Relaxed structures from a DFT study of the step B2H6(g) → BH3* + BH3(g) (at the two atoms of one dimer (bare Si and bare Si)) on otherwise H-covered Si(001)-2×1

They can include metastable forms, forms that only their symmetry keeps from distorting, and reference structures, such as a clean host or a free molecule. Many lattices were held, and may come from another functional. Learned potentials proposed many of the starting structures, and made any amorphous part.

A slab (1 B, 49 H and 112 Si atoms), relaxed in r2SCAN+rVV10 with the first 64 atoms held:
162
Lattice="15.3748 0 0 0 15.3748 0 0 0 21" pbc="T T F"
H 1.922 0.789 4.75
H 5.766 0.789 4.75
H 9.609 0.789 4.75
H 13.453 0.789 4.75
H 1.922 3.055 4.75
H 5.766 3.055 4.75
H 9.609 3.055 4.75
H 13.453 3.055 4.75
H 1.922 4.633 4.75
H 5.766 4.633 4.75
H 9.609 4.633 4.75
H 13.453 4.633 4.75
H 1.922 6.899 4.75
H 5.766 6.899 4.75
H 9.609 6.899 4.75
H 13.453 6.899 4.75
H 1.922 8.476 4.75
H 5.766 8.476 4.75
H 9.609 8.476 4.75
H 13.453 8.476 4.75
H 1.922 10.742 4.75
H 5.766 10.742 4.75
H 9.609 10.742 4.75
H 13.453 10.742 4.75
H 1.922 12.32 4.75
H 5.766 12.32 4.75
H 9.609 12.32 4.75
H 13.453 12.32 4.75
H 1.922 14.586 4.75
H 5.766 14.586 4.75
H 9.609 14.586 4.75
H 13.453 14.586 4.75
Si 1.922 1.922 5.718
Si 5.766 1.922 5.718
Si 9.609 1.922 5.718
Si 13.453 1.922 5.718
Si 1.922 5.766 5.718
Si 5.766 5.766 5.718
Si 9.609 5.766 5.718
Si 13.453 5.766 5.718
Si 1.922 9.609 5.718
Si 5.766 9.609 5.718
Si 9.609 9.609 5.718
Si 13.453 9.609 5.718
Si 1.922 13.453 5.718
Si 5.766 13.453 5.718
Si 9.609 13.453 5.718
Si 13.453 13.453 5.718
Si 0 1.922 7.077
Si 3.844 1.922 7.077
Si 7.687 1.922 7.077
Si 11.531 1.922 7.077
Si 0 5.766 7.077
Si 3.844 5.766 7.077
Si 7.687 5.766 7.077
Si 11.531 5.766 7.077
Si 0 9.609 7.077
Si 3.844 9.609 7.077
Si 7.687 9.609 7.077
Si 11.531 9.609 7.077
Si 0 13.453 7.077
Si 3.844 13.453 7.077
Si 7.687 13.453 7.077
Si 11.531 13.453 7.077
Si 3.876 0 8.432
Si 7.655 0 8.433
Si 11.563 0 8.433
Si 15.341 0 8.433
Si 3.877 3.844 8.433
Si 7.65 3.841 8.427
Si 11.568 3.841 8.426
Si 15.344 3.843 8.432
Si 3.879 7.687 8.436
Si 7.659 7.687 8.439
Si 11.555 7.687 8.439
Si 15.34 7.687 8.435
Si 3.877 11.531 8.433
Si 7.65 11.533 8.427
Si 11.568 11.533 8.426
Si 15.344 11.531 8.432
Si 1.922 0 9.704
Si 9.609 0 9.707
Si 1.923 3.844 9.705
Si 9.61 3.832 9.683
Si 1.922 7.687 9.705
Si 9.607 7.687 9.729
Si 1.923 11.531 9.705
Si 9.61 11.542 9.683
Si 5.765 0 9.871
Si 13.452 0 9.873
Si 5.766 3.845 9.874
Si 13.454 3.841 9.869
Si 5.769 7.687 9.881
Si 13.446 7.687 9.876
Si 5.766 11.53 9.874
Si 13.454 11.533 9.869
Si 1.922 1.922 11.018
Si 9.608 1.925 11.015
Si 9.597 5.736 11.012
Si 1.923 5.766 11.019
Si 1.923 9.609 11.019
Si 9.597 9.639 11.012
Si 1.922 13.453 11.018
Si 9.608 13.45 11.015
Si 5.765 1.922 11.271
Si 13.453 1.923 11.274
Si 5.771 5.762 11.282
Si 13.457 5.761 11.273
Si 5.771 9.612 11.282
Si 13.457 9.614 11.273
Si 5.765 13.453 11.271
Si 13.453 13.452 11.274
Si 0.11 1.922 12.511
Si 3.734 1.922 12.511
Si 7.797 1.922 12.508
Si 11.419 1.921 12.51
Si 7.804 5.747 12.525
Si 11.418 5.706 12.503
Si 0.112 5.765 12.514
Si 3.735 5.765 12.513
Si 0.112 9.61 12.514
Si 3.735 9.609 12.513
Si 7.804 9.627 12.525
Si 11.418 9.669 12.503
Si 0.11 13.453 12.511
Si 3.734 13.453 12.511
Si 7.797 13.453 12.508
Si 11.419 13.454 12.51
Si 10.68 7.687 13.491
Si 0.718 0 13.729
Si 3.125 0 13.729
Si 8.403 0 13.724
Si 10.81 0 13.725
Si 0.719 3.842 13.731
Si 3.126 3.843 13.73
Si 0.718 7.687 13.731
Si 3.126 7.687 13.731
Si 8.334 7.687 13.73
Si 0.719 11.533 13.731
Si 3.126 11.532 13.73
Si 8.393 3.829 13.752
Si 10.798 3.819 13.758
Si 8.393 11.546 13.752
Si 10.798 11.556 13.759
H 0.183 0 15.122
H 3.66 0 15.122
H 7.868 0 15.117
H 11.346 0 15.118
H 0.183 3.842 15.124
H 3.66 3.842 15.124
H 7.856 3.815 15.143
H 11.351 3.825 15.143
H 0.182 7.687 15.124
H 3.658 7.688 15.125
H 10.876 7.688 15.081
H 0.183 11.532 15.124
H 3.66 11.533 15.124
H 7.856 11.559 15.143
H 11.351 11.55 15.143
B 9.476 7.687 15.414
H 9.495 6.647 16.01
H 9.494 8.727 16.01

A slab (1 B, 49 H and 112 Si atoms), relaxed in rev-vdW-DF2 with the first 64 atoms held:
162
Lattice="15.3748 0 0 0 15.3748 0 0 0 21" pbc="T T F"
H 1.922 0.789 4.75
H 5.766 0.789 4.75
H 9.609 0.789 4.75
H 13.453 0.789 4.75
H 1.922 3.055 4.75
H 5.766 3.055 4.75
H 9.609 3.055 4.75
H 13.453 3.055 4.75
H 1.922 4.633 4.75
H 5.766 4.633 4.75
H 9.609 4.633 4.75
H 13.453 4.633 4.75
H 1.922 6.899 4.75
H 5.766 6.899 4.75
H 9.609 6.899 4.75
H 13.453 6.899 4.75
H 1.922 8.476 4.75
H 5.766 8.476 4.75
H 9.609 8.476 4.75
H 13.453 8.476 4.75
H 1.922 10.742 4.75
H 5.766 10.742 4.75
H 9.609 10.742 4.75
H 13.453 10.742 4.75
H 1.922 12.32 4.75
H 5.766 12.32 4.75
H 9.609 12.32 4.75
H 13.453 12.32 4.75
H 1.922 14.586 4.75
H 5.766 14.586 4.75
H 9.609 14.586 4.75
H 13.453 14.586 4.75
Si 1.922 1.922 5.718
Si 5.766 1.922 5.718
Si 9.609 1.922 5.718
Si 13.453 1.922 5.718
Si 1.922 5.766 5.718
Si 5.766 5.766 5.718
Si 9.609 5.766 5.718
Si 13.453 5.766 5.718
Si 1.922 9.609 5.718
Si 5.766 9.609 5.718
Si 9.609 9.609 5.718
Si 13.453 9.609 5.718
Si 1.922 13.453 5.718
Si 5.766 13.453 5.718
Si 9.609 13.453 5.718
Si 13.453 13.453 5.718
Si 0 1.922 7.077
Si 3.844 1.922 7.077
Si 7.687 1.922 7.077
Si 11.531 1.922 7.077
Si 0 5.766 7.077
Si 3.844 5.766 7.077
Si 7.687 5.766 7.077
Si 11.531 5.766 7.077
Si 0 9.609 7.077
Si 3.844 9.609 7.077
Si 7.687 9.609 7.077
Si 11.531 9.609 7.077
Si 0 13.453 7.077
Si 3.844 13.453 7.077
Si 7.687 13.453 7.077
Si 11.531 13.453 7.077
Si 3.875 0 8.444
Si 7.655 0 8.445
Si 11.562 0 8.445
Si 15.341 0 8.446
Si 3.877 3.844 8.445
Si 7.65 3.841 8.438
Si 11.569 3.841 8.438
Si 15.345 3.843 8.444
Si 3.879 7.687 8.447
Si 15.34 7.687 8.448
Si 3.877 11.531 8.445
Si 7.65 11.534 8.438
Si 11.569 11.533 8.438
Si 15.345 11.531 8.444
Si 7.66 7.687 8.451
Si 11.555 7.687 8.451
Si 1.921 0 9.729
Si 9.609 0 9.732
Si 1.923 3.844 9.73
Si 9.61 3.832 9.704
Si 1.922 7.687 9.73
Si 1.923 11.531 9.73
Si 9.61 11.543 9.704
Si 9.607 7.687 9.754
Si 5.764 0 9.892
Si 13.451 0 9.895
Si 5.766 3.845 9.894
Si 13.455 3.841 9.89
Si 5.77 7.687 9.901
Si 13.446 7.687 9.897
Si 5.766 11.53 9.894
Si 13.455 11.534 9.89
Si 9.607 1.925 11.049
Si 9.597 5.734 11.046
Si 9.597 9.641 11.046
Si 9.608 13.449 11.049
Si 1.922 1.922 11.054
Si 1.924 5.766 11.055
Si 1.924 9.609 11.055
Si 1.922 13.453 11.054
Si 5.764 1.922 11.301
Si 13.453 1.923 11.304
Si 5.772 5.762 11.31
Si 13.458 5.76 11.303
Si 5.772 9.612 11.31
Si 13.459 9.614 11.303
Si 5.764 13.453 11.301
Si 13.453 13.452 11.304
Si 7.793 1.922 12.55
Si 11.421 5.7 12.543
Si 11.421 9.674 12.544
Si 7.793 13.452 12.55
Si 0.107 1.922 12.555
Si 3.737 1.922 12.554
Si 11.421 1.921 12.552
Si 7.802 5.748 12.566
Si 0.11 5.764 12.557
Si 3.739 5.766 12.556
Si 0.11 9.61 12.557
Si 3.739 9.609 12.556
Si 7.802 9.626 12.566
Si 0.107 13.453 12.555
Si 3.737 13.453 12.554
Si 11.421 13.453 12.552
Si 10.67 7.687 13.526
Si 0.714 0 13.785
Si 3.131 0 13.784
Si 8.398 0 13.776
Si 10.814 0 13.778
Si 0.715 3.842 13.786
Si 3.132 3.843 13.785
Si 8.387 3.829 13.806
Si 10.8 3.817 13.814
Si 0.715 7.687 13.786
Si 3.131 7.687 13.786
Si 8.31 7.687 13.794
Si 0.715 11.533 13.786
Si 3.132 11.531 13.785
Si 8.387 11.545 13.806
Si 10.8 11.558 13.815
H 10.875 7.688 15.132
H 0.167 0 15.187
H 3.677 0 15.187
H 7.852 0 15.179
H 11.361 0 15.181
H 0.167 3.842 15.189
H 3.678 3.842 15.188
H 7.837 3.816 15.206
H 11.366 3.825 15.208
H 0.167 7.687 15.188
H 3.675 7.688 15.189
H 0.168 11.532 15.189
H 3.678 11.533 15.188
H 7.837 11.558 15.206
H 11.366 11.55 15.208
B 9.478 7.687 15.474
H 9.486 6.64 16.072
H 9.485 8.735 16.072

A slab (1 B, 49 H and 112 Si atoms), relaxed in PBEsol with the first 64 atoms held:
162
Lattice="15.3748 0 0 0 15.3748 0 0 0 21" pbc="T T F"
H 1.922 0.789 4.75
H 5.766 0.789 4.75
H 9.609 0.789 4.75
H 13.453 0.789 4.75
H 1.922 3.055 4.75
H 5.766 3.055 4.75
H 9.609 3.055 4.75
H 13.453 3.055 4.75
H 1.922 4.633 4.75
H 5.766 4.633 4.75
H 9.609 4.633 4.75
H 13.453 4.633 4.75
H 1.922 6.899 4.75
H 5.766 6.899 4.75
H 9.609 6.899 4.75
H 13.453 6.899 4.75
H 1.922 8.476 4.75
H 5.766 8.476 4.75
H 9.609 8.476 4.75
H 13.453 8.476 4.75
H 1.922 10.742 4.75
H 5.766 10.742 4.75
H 9.609 10.742 4.75
H 13.453 10.742 4.75
H 1.922 12.32 4.75
H 5.766 12.32 4.75
H 9.609 12.32 4.75
H 13.453 12.32 4.75
H 1.922 14.586 4.75
H 5.766 14.586 4.75
H 9.609 14.586 4.75
H 13.453 14.586 4.75
Si 1.922 1.922 5.718
Si 5.766 1.922 5.718
Si 9.609 1.922 5.718
Si 13.453 1.922 5.718
Si 1.922 5.766 5.718
Si 5.766 5.766 5.718
Si 9.609 5.766 5.718
Si 13.453 5.766 5.718
Si 1.922 9.609 5.718
Si 5.766 9.609 5.718
Si 9.609 9.609 5.718
Si 13.453 9.609 5.718
Si 1.922 13.453 5.718
Si 5.766 13.453 5.718
Si 9.609 13.453 5.718
Si 13.453 13.453 5.718
Si 0 1.922 7.077
Si 3.844 1.922 7.077
Si 7.687 1.922 7.077
Si 11.531 1.922 7.077
Si 0 5.766 7.077
Si 3.844 5.766 7.077
Si 7.687 5.766 7.077
Si 11.531 5.766 7.077
Si 0 9.609 7.077
Si 3.844 9.609 7.077
Si 7.687 9.609 7.077
Si 11.531 9.609 7.077
Si 0 13.453 7.077
Si 3.844 13.453 7.077
Si 7.687 13.453 7.077
Si 11.531 13.453 7.077
Si 3.878 0 8.432
Si 7.654 0 8.433
Si 11.564 0 8.433
Si 15.34 0 8.433
Si 3.879 3.844 8.433
Si 7.647 3.841 8.426
Si 11.572 3.841 8.425
Si 15.342 3.843 8.431
Si 3.882 7.687 8.436
Si 7.658 7.687 8.44
Si 11.555 7.687 8.44
Si 15.338 7.687 8.436
Si 3.879 11.531 8.433
Si 7.647 11.534 8.426
Si 11.571 11.533 8.425
Si 15.342 11.531 8.431
Si 1.922 0 9.704
Si 9.609 0 9.707
Si 1.923 3.844 9.704
Si 9.61 3.831 9.679
Si 1.922 7.687 9.704
Si 9.607 7.687 9.733
Si 1.923 11.531 9.704
Si 9.609 11.543 9.679
Si 5.765 0 9.872
Si 13.452 0 9.874
Si 5.766 3.845 9.875
Si 13.455 3.841 9.871
Si 5.77 7.687 9.883
Si 13.445 7.687 9.877
Si 5.766 11.529 9.875
Si 13.455 11.533 9.87
Si 1.922 1.922 11.02
Si 9.608 1.926 11.015
Si 9.598 5.733 11.014
Si 1.923 5.766 11.021
Si 1.923 9.609 11.021
Si 9.598 9.642 11.014
Si 9.608 13.449 11.015
Si 1.922 13.453 11.02
Si 5.764 1.922 11.271
Si 13.453 1.923 11.273
Si 5.772 5.762 11.282
Si 13.459 5.761 11.272
Si 5.773 9.612 11.282
Si 13.459 9.614 11.273
Si 5.764 13.453 11.271
Si 13.454 13.452 11.273
Si 0.109 1.922 12.51
Si 3.735 1.922 12.51
Si 7.795 1.922 12.506
Si 11.42 1.921 12.507
Si 7.805 5.748 12.525
Si 11.421 5.698 12.501
Si 0.112 5.765 12.514
Si 3.736 5.766 12.512
Si 0.112 9.61 12.514
Si 3.736 9.609 12.512
Si 7.805 9.627 12.524
Si 11.421 9.677 12.501
Si 0.109 13.453 12.51
Si 3.735 13.453 12.51
Si 7.795 13.453 12.506
Si 11.42 13.453 12.507
Si 10.647 7.687 13.449
Si 0.722 0 13.725
Si 3.122 0 13.725
Si 8.407 0 13.717
Si 10.807 0 13.718
Si 0.723 3.842 13.727
Si 3.123 3.843 13.726
Si 8.395 3.827 13.748
Si 0.722 7.687 13.728
Si 3.123 7.687 13.727
Si 8.313 7.687 13.74
Si 0.723 11.533 13.727
Si 3.123 11.531 13.726
Si 8.395 11.547 13.748
Si 10.791 3.815 13.757
Si 10.791 11.56 13.756
H 0.188 0 15.133
H 3.655 0 15.133
H 7.874 -0.001 15.126
H 11.341 0 15.126
H 0.188 3.842 15.135
H 3.655 3.842 15.135
H 0.187 7.687 15.136
H 3.654 7.688 15.136
H 10.878 7.688 15.074
H 0.188 11.532 15.135
H 3.656 11.533 15.135
H 7.859 3.813 15.155
H 11.345 3.823 15.156
H 7.859 11.561 15.155
H 11.345 11.553 15.156
B 9.522 7.687 15.382
H 9.506 6.64 15.988
H 9.505 8.735 15.988
